Computed properties of Mg2PBr (P3m1)

Mg2PBr was built from Hg2AsBr (P3m1; itself a randomly generated crystal) by replacing As by Bi, then replacing Bi by P, then replacing Hg by Mg.

How was it computed?
We optimised the atoms and lattice with plane-wave PBE in GPAW, keeping the symmetry. We then ran LDA (VASP) on the result. For comparison we relaxed it with the machine-learned potential PET-OMat-S.

Computing times, on virtual CPUs of a shared server
Method | k-points | One run
PBE (GPAW) | 13×13×6 | 1.8 min on 2 CPUs
LDA (VASP) | 13×13×6 | not given
PET-OMat-S | n/a | under 1 s on 1 CPU
One run is the wall time to compute the 4-atom cell from scratch, at fixed geometry with those k-points, plus any analysis of its bands, orbitals and charges, which differs between methods.

The formation energy's elemental references include the Br2 molecule and orthorhombic P.

What does the calculation predict?
Property | PBE | PET-OMat-S | LDA
Band gap (eV) | 1.84 | n/a | 1.59
Formation energy (eV/atom) | −0.993 | −0.990 | n/a
Volume per atom (Å³) | 23.40 | 23.42 | n/a
Bulk modulus (GPa) | n/a | 47 | n/a
Harmonic-mean electron mass (m_e) | 0.210 | n/a | 0.196

In PBE the gap is direct; the valence edge is mainly P p; the conduction edge is mainly Mg s, P s and Br s.

What is known of its stability?
At 0 K, PET-OMat-S finds no imaginary vibration in a supercell of 32 atoms.

Where are the atoms?
The crystal is trigonal (P3m1). Its primitive cell in JSON:
{"lattice_angstrom": [[3.9859, 0.0, 0.0], [-1.9929, 3.4519, 0.0], [0.0, 0.0, 6.8037]], "species": ["P", "Br", "Mg", "Mg"], "fractional": [[0.0, 0.0, 0.4595], [0.6667, 0.3333, 0.0028], [0.3333, 0.6667, 0.2697], [0.6667, 0.3333, 0.6165]]}